Relaxed surfaces of SbDy31O48 (R3)

Miller indices refer to the conventional cell with roughly a = 15.0 Å, c = 18.4 Å. A slab's termination, or an adsorbate's site, needn't be the most stable one. Unless it was free, the lattice is the bulk crystal's, which may come from another functional.

A (02-21) slab (62 Dy, 96 O and 2 Sb atoms), relaxed in r2SCAN with the first 74 atoms held:
160
Lattice="14.9959 0 0 -7.4979 12.9882 0 0 0 26.6417" pbc="T T F"
O 11.591 2.083 10.977
O 7.266 8.435 10.99
O -0.088 8.975 10.999
O -0.315 2.157 11.105
O -1.722 11.615 11.12
O 5.926 5.61 11.192
O -2.03 5.227 11.265
O 9.148 5.565 11.32
O -3.529 8.596 11.262
Dy 9.63 0.934 11.605
Dy 11.005 4.165 11.627
Dy -1.633 7.43 11.597
Dy 1.873 7.857 11.599
Dy 9.354 7.857 11.61
Dy 7.251 10.688 11.592
Dy -0.012 4.316 11.795
Sb 7.498 4.271 11.777
Dy -3.742 10.808 11.802
Dy 3.753 10.814 11.783
Dy 5.609 0.793 12.002
Dy 13.122 0.796 11.993
Dy 1.632 1.222 11.998
Dy 3.955 4.463 12.012
Dy 5.399 7.716 12.007
Dy 0.24 10.973 11.99
O 3.505 0.021 12.329
O 2.014 3.427 12.336
O 5.468 2.954 12.415
O 0.319 6.472 12.452
O 9.216 10.001 12.466
O 7.73 0.25 12.588
O 9.414 2.888 12.601
O 3.452 6.593 12.589
O 7.586 12.669 12.6
O 2.042 9.744 12.837
O 5.548 9.867 12.846
O 3.674 12.826 12.85
O 11.366 4.51 13.825
O 9.459 7.437 13.813
O -2.068 7.582 13.792
O 7.419 4.658 13.887
O -0.232 4.085 14.052
O -3.428 10.735 14.056
O 13.283 1.356 14.182
O 5.769 7.303 14.191
O -0.331 10.882 14.171
O 1.8 1.305 14.325
O 5.473 0.889 14.354
O 3.961 4.319 14.365
Dy 5.836 3.099 14.641
Dy -0.243 6.354 14.642
Dy 1.868 3.531 14.669
Dy 9.406 3.52 14.682
Dy -5.372 9.603 14.662
Dy -3.991 12.841 14.66
Dy 7.51 0.022 14.848
Dy 0 0.005 14.86
Dy -3.74 6.504 14.883
Dy 3.728 6.511 14.863
Dy 7.741 6.645 15.038
Dy -1.846 9.454 15.035
Dy 1.635 9.894 15.019
Dy 11.491 0.141 15.056
Dy 12.888 3.393 15.061
Dy 5.618 9.461 15.065
O 0.114 8.39 15.408
O 3.509 8.73 15.426
O 5.702 11.683 15.389
O 2.031 12.087 15.42
O 7.8 2.2 15.528
O 1.707 5.699 15.544
O -5.79 11.632 15.532
O 10.94 2.249 15.671
O 7.73 8.875 15.651
O 5.537 3.183 7.746
O 3.736 0.074 7.787
O 1.947 3.231 7.794
O -0.078 0.223 8.069
O 3.98 6.464 8.066
O -0.145 12.796 8.073
O 13.211 3.029 8.243
O 7.232 6.564 8.234
O 5.473 9.631 8.218
O 1.835 9.936 8.222
O 3.935 12.943 8.224
O -1.731 9.942 8.254
Dy 3.745 2.163 8.54
Dy 7.142 1.963 8.635
Dy 3.548 8.531 8.577
Dy 5.837 11.813 8.577
Dy 1.865 12.15 8.582
Dy 2.224 5.214 8.665
Dy -5.615 12.313 8.665
Dy 11.334 2.095 8.82
Dy 0.235 2.307 8.827
Dy 5.638 5.113 8.778
Dy 7.368 8.636 8.818
Dy 0.023 8.796 8.828
Dy -2.113 12.045 8.837
Dy 9.04 5.591 9.044
Dy -1.866 5.061 9.065
Dy -3.454 8.847 9.061
O -1.785 7.297 9.213
O 9.56 7.804 9.243
O 10.946 4.417 9.254
O 9.252 1.404 9.441
O 7.637 4.027 9.386
O 1.662 7.33 9.432
O 7.823 10.779 9.436
O 0.223 4.623 9.592
O -4.117 10.869 9.596
O 2.041 1.109 9.825
O 5.527 1.222 9.825
O 3.716 4.208 9.823
O 3.855 8.783 10.745
O 1.964 11.75 10.74
O 5.461 11.906 10.745
O 9.504 5.424 15.908
O -1.957 5.561 15.93
O -3.827 8.533 15.934
O 3.819 0.147 16.844
O 5.421 3.232 16.833
O 1.94 3.128 16.852
O -0.143 0.33 17.071
O 4.015 6.472 17.116
O -0.238 12.718 17.059
O 13.242 2.951 17.238
O 7.137 6.552 17.198
O -1.542 9.873 17.27
O 5.397 9.508 17.445
O 1.858 10.091 17.446
O 4.05 12.952 17.461
Dy 3.372 8.524 17.578
Dy 5.926 11.736 17.597
Dy 1.856 12.277 17.602
Dy 7.239 2.05 17.811
Dy 11.147 2.261 17.84
Dy 2.037 5.268 17.776
Dy 7.6 8.691 17.823
Dy -5.618 12.168 17.804
Dy 0.34 2.336 18.026
Dy 5.56 5.024 17.988
Dy -2.182 12.123 17.992
Dy 3.734 2.165 18.126
Dy -1.828 5.155 18.067
Dy 9.128 5.512 18.069
O 1.368 7.435 18.141
Dy -3.559 8.767 18.074
O 9.259 1.365 18.389
O 11.068 4.427 18.422
O 9.51 7.696 18.435
Sb -0.139 8.73 18.407
O 7.745 10.78 18.389
O -1.703 7.422 18.459
O -3.952 10.817 18.504
O 7.531 4.133 18.583
O 0.14 4.473 18.637
O 1.932 1.105 18.875
O 5.54 1.097 18.874
O 3.707 4.267 18.861

A (02-21) slab (62 Dy, 96 O and 2 Sb atoms), relaxed in r2SCAN with the first 74 atoms held:
160
Lattice="14.9959 0 0 -7.4979 12.9882 0 0 0 26.6444" pbc="T T F"
O -0.079 0.328 10.816
O 4.07 6.405 10.985
O -0.232 12.743 10.981
O 13.267 2.973 11.121
O 7.167 6.552 11.1
O -1.712 10.014 11.111
O 5.473 9.547 11.283
O 1.8 9.963 11.254
O 3.961 12.977 11.294
Dy 7.255 2.024 11.571
Dy 2.126 5.274 11.591
Dy 3.507 8.511 11.589
Dy 5.836 11.758 11.57
Dy -5.59 12.178 11.611
Dy 1.868 12.19 11.598
Dy 3.758 2.175 11.812
Dy 11.226 2.182 11.792
Dy 0 8.663 11.79
Dy 7.51 8.681 11.777
Dy 9.133 5.565 11.948
Dy 0.243 2.315 11.967
Dy -1.88 5.131 11.994
Dy 5.652 5.124 11.964
Dy -3.505 8.799 11.985
Dy -2.108 12.051 11.99
O 7.612 4.06 12.337
O -1.796 7.353 12.319
O 9.528 7.757 12.349
O 11.007 4.4 12.355
O 9.205 1.369 12.473
O 1.708 7.302 12.462
O 7.8 10.858 12.457
O 0.232 4.545 12.58
O -4.056 10.907 12.6
O 2.015 1.091 12.834
O 3.687 4.226 12.849
O 5.559 1.235 12.852
O 3.845 8.778 13.798
O 1.954 11.749 13.793
O 5.458 11.907 13.792
O 11.591 2.083 14.029
O 7.266 8.435 14.041
O -0.088 8.975 14.051
O -0.315 2.157 14.157
O 5.926 5.61 14.243
O -1.722 11.615 14.172
O -2.03 5.227 14.317
O -3.529 8.596 14.313
O 9.148 5.565 14.372
Dy -1.633 7.43 14.648
Dy 1.873 7.857 14.65
Dy 7.251 10.688 14.644
Dy 9.63 0.934 14.657
Dy 11.005 4.165 14.678
Dy 9.354 7.857 14.662
Dy -0.012 4.316 14.846
Sb 7.498 4.271 14.828
Dy 3.753 10.814 14.834
Dy -3.742 10.808 14.853
Dy 13.122 0.796 15.044
Dy 1.632 1.222 15.049
Dy 0.24 10.973 15.041
Dy 5.609 0.793 15.053
Dy 3.955 4.463 15.063
Dy 5.399 7.716 15.059
O 3.505 0.021 15.381
O 2.014 3.427 15.387
O 5.468 2.954 15.467
O 0.319 6.472 15.503
O 9.216 10.001 15.517
O 7.73 0.25 15.64
O 3.452 6.593 15.64
O 9.414 2.888 15.652
O 7.586 12.669 15.651
O 11.235 4.397 7.773
O -1.927 7.537 7.765
O 9.439 7.555 7.758
O -0.159 4.177 8.057
O 7.402 4.551 8.085
O -3.494 10.8 8.062
O 5.452 0.945 8.216
O 3.903 4.243 8.197
O 5.713 7.33 8.228
O -0.234 10.842 8.232
O 1.686 1.253 8.411
O 13.442 1.277 8.466
Dy 11.239 6.503 8.499
Dy 5.825 3.13 8.566
Dy 1.827 3.521 8.611
Dy -5.274 9.547 8.641
Dy -3.96 12.829 8.619
Sb 0.049 0.057 8.71
Dy 9.372 3.657 8.654
Dy -0.355 6.319 8.651
Dy 3.853 6.396 8.812
Dy 7.733 6.645 8.813
Dy -1.869 9.467 8.824
Dy -0.14 12.936 8.81
Dy 12.894 3.42 8.866
Dy 11.526 0.189 9.087
Dy 5.619 9.374 9.055
Dy 1.573 9.912 9.053
O 3.444 8.683 9.212
O 2.061 12.145 9.223
O 5.437 11.544 9.32
O 7.819 2.089 9.396
O 1.756 5.713 9.427
O -5.682 11.604 9.542
O 10.896 2.241 9.577
O 0.147 8.325 9.585
O 7.719 8.978 9.567
O -1.979 5.546 9.812
O 9.549 5.459 9.795
O -3.814 8.499 9.805
O 5.422 3.247 10.72
O 3.872 0.171 10.761
O 1.97 3.126 10.764
O 2.042 9.741 15.897
O 5.544 9.869 15.897
O 3.679 12.827 15.898
O 11.356 4.522 16.847
O 9.503 7.443 16.823
O -2.044 7.558 16.828
O 7.363 4.676 16.86
O -0.222 4.042 17.059
O -3.386 10.77 17.057
O 13.342 1.341 17.212
O 5.73 7.26 17.22
O -0.325 10.905 17.213
O 1.785 1.368 17.438
O 5.423 0.851 17.479
O 4.03 4.305 17.497
Dy 5.896 3.073 17.581
Dy 1.854 3.61 17.602
Dy -4.052 12.792 17.591
Dy 7.629 0.068 17.814
Dy 9.421 3.491 17.828
Dy -0.246 6.368 17.806
Dy 3.634 6.597 17.824
Dy -5.375 9.597 17.815
Dy 7.476 12.86 17.821
Dy 7.851 6.692 17.935
Dy 12.801 3.466 18.008
Dy -1.876 9.347 17.987
Dy 11.462 0.139 18.061
Dy -3.744 6.495 18.134
Dy 5.639 9.501 18.066
Dy 1.663 9.872 18.058
O 7.734 2.177 18.375
O 1.76 5.657 18.388
O 3.567 8.74 18.43
O -5.775 11.698 18.395
O 5.668 11.714 18.422
O 2.024 12.06 18.423
O 7.652 8.82 18.547
O 11.05 2.209 18.611
O 0.093 8.453 18.552
O 9.392 5.459 18.841
O -1.931 5.449 18.891
O -3.726 8.593 18.876

A (0001) slab (62 Dy, 96 O and 2 Sb atoms), relaxed in r2SCAN with the first 74 atoms held:
160
Lattice="14.9959 0 0 -7.4979 12.9868 0 0 0 26.6677" pbc="T T F"
O 7.817 0.097 10.999
O 3.674 6.169 10.999
O 11.003 6.721 10.999
O 10.95 0.009 11.159
O 2.031 3.5 11.159
O 9.513 9.479 11.159
O 0.232 6.553 11.301
O -1.939 9.509 11.301
O 1.707 9.912 11.301
Dy 5.865 1.223 11.617
Dy 11.005 4.468 11.617
Dy -1.889 7.287 11.618
Dy 5.624 7.296 11.617
Dy 2.132 7.707 11.618
Dy -0.243 10.98 11.618
Dy 0.012 4.346 11.84
Dy 7.498 4.329 11.827
Dy -3.74 10.803 11.84
Dy 3.728 10.824 11.84
Dy 12.897 0.931 12.024
Dy 1.856 1.352 12.024
Dy 9.371 1.363 12.021
Dy 3.993 4.19 12.021
Dy 9.13 7.434 12.021
Dy 7.741 10.704 12.024
O -0.232 2.13 12.363
O 5.769 11.721 12.363
O -5.537 12.123 12.363
O -2.025 5.101 12.492
O 4.093 8.682 12.492
O -2.068 12.19 12.492
O 3.969 1.927 12.605
O 11.343 2.473 12.605
O 7.183 8.586 12.605
O 7.41 2.301 12.875
O 9.298 5.267 12.875
O 5.786 5.419 12.875
O 1.916 7.42 13.793
O -2.03 7.617 13.793
O 0.114 10.936 13.793
O 0.302 4.431 14.119
O -3.811 10.509 14.119
O 3.509 11.033 14.119
O 9.54 0.824 14.213
O 3.442 4.313 14.213
O 9.512 7.85 14.213
O 13.046 0.858 14.331
O 1.718 1.26 14.331
O 7.73 10.869 14.331
Dy -0.247 2.313 14.688
Dy -1.662 5.567 14.672
Dy 3.508 8.764 14.672
Dy -1.846 11.643 14.672
Dy 5.618 11.617 14.688
Dy -5.372 12.044 14.688
Sb 0 8.658 14.822
Dy 3.756 2.155 14.87
Dy 11.251 2.175 14.87
Dy 7.486 8.656 14.87
Dy 7.738 2.033 15.089
Dy 5.39 5.269 15.089
Dy 1.908 5.669 15.082
Dy 9.366 5.685 15.089
Dy -3.543 8.5 15.082
Dy 1.635 11.805 15.082
O 5.776 3.067 15.405
O 9.452 3.469 15.405
O 7.266 6.451 15.405
O 4.07 0.006 15.553
O 12.956 3.522 15.553
O 5.468 9.459 15.553
O -3.537 6.234 15.73
O 3.868 6.807 15.73
O -0.331 12.933 15.73
O 0.044 1.825 7.992
O 11.142 1.987 7.972
O 3.648 2.345 7.972
O 7.705 8.656 7.972
O -5.939 12.036 7.992
O 5.895 12.112 7.992
O 7.684 2.229 8.219
O 5.586 5.217 8.219
O 9.223 5.54 8.219
O 2.037 5.182 8.284
O -4.028 8.632 8.284
O 1.992 12.16 8.284
Dy 3.469 0.198 8.609
Dy 13.09 2.906 8.609
Dy 5.622 3.009 8.581
Dy 9.58 3.364 8.581
Dy 7.293 6.614 8.581
Dy 5.935 9.883 8.609
Dy 7.602 0.094 8.829
Dy 3.778 6.356 8.829
Dy 11.114 6.537 8.829
Sb 0 0 8.921
Dy 1.712 3.068 8.901
Dy -5.697 9.97 8.901
Dy 3.985 12.936 8.901
Dy 0.312 6.295 9.083
Dy -2.202 9.57 9.083
Dy 1.891 10.109 9.083
O -1.676 7.345 9.212
O 1.975 7.863 9.212
O -0.299 10.766 9.212
O 5.521 0.767 9.429
O 11.571 4.397 9.429
O 5.402 7.822 9.429
O -0.332 4.265 9.588
O 3.97 10.567 9.588
O -3.638 11.142 9.588
O 2.172 1.069 9.914
O 12.984 1.346 9.914
O 7.338 10.571 9.914
O 9.203 3.243 10.763
O 5.705 3.395 10.763
O 7.586 6.349 10.763
O -0.078 6.804 15.887
O 1.645 9.517 15.887
O -1.566 9.653 15.887
O 0.059 2.005 16.866
O -5.791 11.933 16.866
O 5.732 12.035 16.866
O 11.102 1.813 17.082
O 3.517 2.465 17.082
O 7.875 8.708 17.082
O 2.077 5.18 17.267
O -4.05 8.598 17.267
O 1.973 12.195 17.267
O 7.787 2.234 17.48
O 5.54 5.126 17.48
O 9.168 5.626 17.48
Dy 5.603 2.893 17.619
Dy 9.689 3.406 17.619
Dy 7.202 6.688 17.619
Dy 3.508 0.145 17.841
Dy 13.117 2.965 17.841
Dy 5.87 9.877 17.841
Dy -3.633 6.438 17.884
Dy 3.739 6.622 17.884
Dy -0.106 12.914 17.884
Dy 1.525 3.046 18.016
Dy -5.622 10.144 18.016
Dy 4.098 12.784 18.016
Dy 0.211 6.39 18.09
Dy -2.069 9.609 18.09
Dy 1.858 9.975 18.09
Dy 0 0 18.154
O 5.515 0.866 18.446
O 11.489 4.343 18.446
O 5.49 7.778 18.446
O -1.724 7.439 18.477
O 1.917 7.775 18.477
O -0.194 10.76 18.477
O -0.244 4.32 18.564
O 3.879 10.615 18.564
O -3.635 11.039 18.564
O 13.169 1.029 18.902
O 1.805 1.068 18.902
O 7.52 10.89 18.902

A (11-20) slab (62 Dy, 96 O and 2 Sb atoms), relaxed in r2SCAN with the first 72 atoms held:
160
Lattice="10.6041 0 0 0.0017 14.9971 0 0 0 30.9852" pbc="T T F"
Dy 5.303 0.242 11.994
O 3.793 2.025 11.969
Dy 10.59 7.751 11.956
O 9.114 9.588 11.961
O 3.926 5.542 12.071
O 9.245 13.03 12.094
Dy 7.955 2.123 13.39
O 1.504 3.506 13.431
Dy 2.645 9.625 13.4
O 1.04 0.083 13.469
O 9.125 7.208 13.468
O 6.32 7.599 13.473
O 6.798 11.01 13.458
O 3.917 11.551 13.548
O 9.231 4.081 13.559
Dy 7.6 5.624 13.609
Dy 2.304 13.128 13.619
Dy 7.608 13.116 13.625
Dy 2.315 5.602 13.653
O 3.931 14.676 13.703
O 6.799 0.229 13.786
O 6.34 3.653 13.777
Dy 7.959 9.11 13.837
O 1.047 11.17 13.77
Dy 2.647 1.626 13.865
O 1.396 7.743 13.927
O 3.98 5.72 15.168
O 9.231 13.177 15.183
O 9.103 1.699 15.267
Dy 0.011 3.491 15.256
O 3.819 9.209 15.267
Dy 5.311 11.002 15.252
O 4.254 2.03 15.411
O 9.667 9.393 15.42
Dy 5.305 0.003 15.499
Sb 10.569 7.448 15.499
Dy 5.327 7.502 15.511
Dy 10.596 14.987 15.487
O 1.231 5.292 15.612
O 6.346 12.968 15.586
Dy 5.313 3.992 15.738
O 6.817 5.788 15.731
Dy 0.021 11.481 15.742
O 1.488 13.269 15.731
O 1.371 1.771 15.817
O 6.713 9.314 15.801
Dy 2.684 5.843 17.133
O 1.285 7.822 17.149
Dy 7.953 13.366 17.13
O 9.56 3.849 17.205
O 4.246 11.318 17.216
O 3.807 14.764 17.207
O 6.675 0.317 17.299
Dy 2.995 1.874 17.371
Dy 8.294 1.884 17.367
O 8.964 7.322 17.415
Dy 2.989 9.382 17.354
Dy 8.278 9.385 17.406
O 6.668 3.421 17.452
O 3.821 3.975 17.541
O 4.242 7.435 17.529
O 1.375 10.938 17.459
O 9.125 11.482 17.514
O 9.558 14.916 17.512
Dy 7.943 5.381 17.631
Dy 2.653 12.882 17.625
O 6.67 9.459 18.941
O 1.391 1.953 18.951
O 1.498 5.503 19.008
Dy 10.569 7.264 19.006
O 6.781 12.943 19.004
Dy 5.298 14.749 19.005
O 3.979 1.861 7.814
O 3.863 13.279 7.807
Dy 5.439 3.431 7.981
O 6.379 5.553 8.009
O 4.463 9.499 8.026
Dy 5.278 14.989 8.077
Dy 5.283 7.498 8.213
O 6.732 1.834 8.334
Dy 5.185 11.604 8.338
O 6.63 13.272 8.318
O 3.711 7.222 9.622
Dy 2.689 13.518 9.648
Dy 7.944 5.837 9.687
O 9.514 11.263 9.732
Dy 2.933 1.911 9.804
O 4.373 3.904 9.761
O 6.583 7.842 9.815
O 1.485 0.3 9.918
Dy 8.259 1.861 9.92
Dy 3.111 9.42 9.946
O 8.968 14.838 9.894
Dy 8.338 9.448 9.988
O 6.634 10.892 9.988
Dy 7.984 12.913 10.02
O 4.318 14.933 10.023
O 1.525 3.527 10.117
O 8.967 3.98 10.07
O 9.397 7.441 10.053
O 3.803 11.516 10.063
Dy 2.675 5.322 10.282
O 6.676 1.954 11.442
O 1.418 9.436 11.357
Dy 10.584 14.8 11.437
O 6.756 5.492 11.509
O 1.529 12.942 11.498
Dy 5.313 7.233 11.575
Dy 10.571 3.769 11.657
O 1.084 5.844 11.709
Dy 0.001 11.317 11.675
O 6.338 13.274 11.675
Dy 5.299 3.688 11.799
O 4.233 9.206 11.783
Dy 5.349 11.302 11.766
O 9.57 1.77 11.873
O 6.325 5.734 19.141
Dy 0.015 3.823 19.186
Dy 10.55 11.209 19.228
O 1.052 13.332 19.218
O 4.219 1.665 19.341
Dy 5.295 11.19 19.312
Dy 10.573 0.298 19.444
Dy 5.33 3.738 19.351
O 9.587 9.253 19.358
O 9.131 2.004 19.463
O 3.763 9.572 19.478
O 9.241 5.523 19.588
Dy 5.325 7.701 19.563
O 3.893 13.066 19.658
Dy 2.622 2.209 20.762
O 6.547 0.07 20.876
O 6.912 3.548 20.943
O 3.769 3.999 20.876
O 1.501 11.015 20.923
O 0.983 7.594 20.964
Dy 7.914 9.595 20.985
O 9.251 11.619 20.989
Dy 2.169 13.105 21.04
Dy 7.561 13.06 21.005
Dy 7.648 5.65 21.101
O 3.818 7.236 21.08
O 6.937 7.666 21.118
O 0.963 3.659 21.209
Dy 2.367 5.625 21.181
Dy 7.952 1.709 21.291
Dy 2.611 9.011 21.34
O 6.383 11.264 21.254
O 9.38 14.659 21.322
O 1.482 0.333 21.464
Dy 0.092 10.91 22.642
O 9.187 5.696 22.676
O 9.274 9.25 22.682
O 9.57 2.047 22.766
O 0.765 13.051 22.821
Sb 0.014 0.001 22.862
Dy 0.033 7.53 22.92
Dy 10.494 4.097 23.002
O 1.345 5.689 23.164
O 1.435 9.262 23.177

A (01-12) slab (62 Dy, 96 O and 2 Sb atoms), relaxed in r2SCAN with the first 72 atoms held:
160
Lattice="10.6041 0 0 0 14.9959 0 0 0 30.9812" pbc="T T F"
Dy 10.584 0.243 11.973
O 1.48 2.015 11.974
Dy 5.291 7.738 11.983
O 6.783 9.54 11.966
O 6.688 13.046 12.043
O 1.373 5.559 12.072
O 9.373 7.612 13.283
Dy 7.952 2.126 13.374
O 3.824 3.505 13.436
Dy 2.661 9.63 13.372
O 4.259 0.088 13.46
O 6.678 4.07 13.533
O 9.106 11.007 13.494
O 1.36 11.591 13.522
Dy 3.005 5.609 13.615
Dy 8.289 5.652 13.593
Dy 2.997 13.122 13.608
Dy 8.301 13.116 13.621
O 6.624 7.167 13.711
O 1.374 14.681 13.67
O 9.117 0.232 13.761
O 9.533 3.687 13.796
O 3.787 7.73 13.78
Dy 7.92 9.133 13.834
O 4.275 11.172 13.755
Dy 2.652 1.632 13.858
Dy 5.307 3.507 15.242
O 1.479 5.468 15.199
O 6.674 13.2 15.169
O 6.798 1.708 15.256
O 1.64 9.414 15.313
Dy 0.035 11.005 15.255
O 1.047 2.014 15.408
Sb 0.035 7.498 15.439
O 6.362 9.528 15.426
Dy 5.299 0 15.493
Dy 5.277 7.51 15.493
Dy 0.009 14.984 15.479
O 4.284 5.473 15.59
O 9.563 12.966 15.573
Dy 0.014 3.955 15.742
O 9.208 5.926 15.734
Dy 5.301 11.491 15.731
O 3.804 13.283 15.719
O 3.928 1.8 15.807
O 9.319 9.148 15.813
Dy 2.645 5.836 17.101
Dy 7.956 13.363 17.115
O 6.365 3.845 17.199
O 6.785 7.266 17.2
O 1.023 11.366 17.249
O 1.5 14.764 17.188
O 9.232 0.319 17.26
O 3.892 7.8 17.305
Dy 2.309 1.868 17.373
Dy 7.608 1.873 17.363
O 9.212 3.452 17.442
O 0.937 7.419 17.384
Dy 2.326 9.406 17.377
Dy 7.616 9.354 17.373
O 3.935 10.94 17.45
O 6.811 11.467 17.515
O 6.35 14.908 17.519
O 1.49 3.961 17.579
Dy 7.959 5.399 17.616
Dy 2.648 12.888 17.613
O 3.936 1.954 18.911
O 9.23 9.459 18.929
O 3.806 5.458 19.001
Dy 5.293 7.251 18.993
O 9.099 12.928 18.996
Dy 10.593 14.753 18.981
O 6.731 5.767 7.79
O 6.621 9.343 7.8
O 6.14 1.987 8.004
Dy 5.165 10.918 7.956
O 4.222 13.038 7.99
Dy 5.32 7.475 8.067
Dy 5.321 14.983 8.197
Dy 5.409 4.089 8.318
O 3.968 5.76 8.299
O 3.869 9.327 8.314
Dy 7.911 5.998 9.626
O 6.895 14.712 9.605
O 6.229 11.399 9.735
Dy 2.654 13.32 9.67
O 4.02 0.331 9.798
O 1.094 3.744 9.758
Dy 7.661 9.387 9.788
Dy 7.497 1.915 9.924
O 1.636 7.335 9.853
O 9.114 7.776 9.863
Dy 2.343 9.349 9.901
Dy 2.264 1.923 9.998
O 3.965 3.379 9.975
O 6.795 4.002 10.036
Dy 2.619 5.409 10.008
O 6.287 7.423 10.016
O 9.066 10.995 10.116
O 1.625 11.464 10.062
O 1.21 14.912 10.062
Dy 7.934 12.807 10.255
O 9.199 1.946 11.328
Dy 0.006 7.298 11.399
O 3.931 9.455 11.418
O 9.072 5.401 11.476
O 3.831 12.999 11.502
O 4.27 5.774 11.649
Dy 0.028 11.243 11.645
Dy 5.29 14.732 11.559
Dy 0.012 3.813 11.692
Dy 5.26 3.805 11.743
O 9.535 13.306 11.673
O 6.366 1.707 11.76
Dy 5.293 11.198 11.768
O 1.037 9.249 11.865
O 4.282 13.239 19.104
Dy 0.033 3.686 19.222
O 9.537 5.775 19.222
Dy 0.024 11.306 19.237
O 1.018 1.709 19.303
Dy 5.292 3.691 19.288
O 6.375 9.164 19.287
Dy 5.282 11.24 19.321
Dy 10.594 7.763 19.384
Dy 5.278 0.184 19.544
O 6.834 2.072 19.494
O 1.449 9.462 19.472
O 1.373 13.076 19.542
O 6.701 5.557 19.637
Dy 7.97 9.673 20.724
O 3.67 10.988 20.841
Dy 2.678 2.053 20.928
O 9.081 3.474 20.942
O 4.069 7.566 20.907
O 6.818 11.465 20.888
O 1.309 4.101 21.026
Dy 3.024 5.566 20.974
Dy 8.386 5.585 21.045
O 6.826 14.69 21.02
O 9.709 0.058 21.097
O 3.678 0.157 21.112
O 1.26 7.134 21.14
Dy 2.958 13.105 21.081
O 4.186 3.734 21.22
O 9.656 11.057 21.243
Dy 8.25 13.047 21.189
Dy 7.977 1.462 21.313
O 9.003 7.757 21.341
Dy 2.624 9.173 21.31
O 1.179 1.649 22.529
Dy 10.462 3.435 22.621
O 1.55 12.811 22.644
Dy 10.577 7.485 22.753
O 9.717 5.487 22.966
O 1.046 9.389 22.987
Sb 10.462 0.142 23.055
Dy 0.076 11.517 23.083
O 9.206 13.113 23.144
O 9.12 1.709 23.212
